Relaxed structures: P213 PtAl(100) on Fm-3m CaO(100)

1 cell of PtAl(100) on 2 of CaO(100), with [001] along [001]; the film is strained by −1.6% and −1.6% in the plane and +1.6% along its normal. The learned potential PET-MAD placed the film on the substrate, for up to three pairs of terminations. DFT then relaxed up to 6 Å on each side of the interface, with the rest of the substrate held and the rest of the film rigid, and the same atoms of each slab alone.

The strained slab of P213 PtAl(100) alone (10 Al and 10 Pt atoms), relaxed in r2SCAN+rVV10:
20
Lattice="3.3892 3.3892 0 -3.3892 3.3892 0 0 0 24" pbc="T T F"
Al 1.452 1.513 6.67
Pt -0.833 2.555 6.706
Al 0.87 4.214 7.422
Pt -0.196 6.543 7.547
Al -0.243 1.897 9.062
Pt -1.263 4.274 9.113
Pt 1.449 3.602 9.988
Al 0.429 5.964 9.995
Pt -0.853 2.53 11.54
Al -1.889 4.883 11.541
Pt 3.188 3.188 12.466
Al 0.845 4.228 12.465
Al -0.239 1.898 13.998
Pt -1.269 4.253 13.993
Pt 1.471 3.578 14.867
Al 0.449 5.94 14.942
Pt -0.815 2.51 16.462
Al -1.861 4.851 16.556
Al 0.833 4.237 17.342
Pt -0.216 6.543 17.298
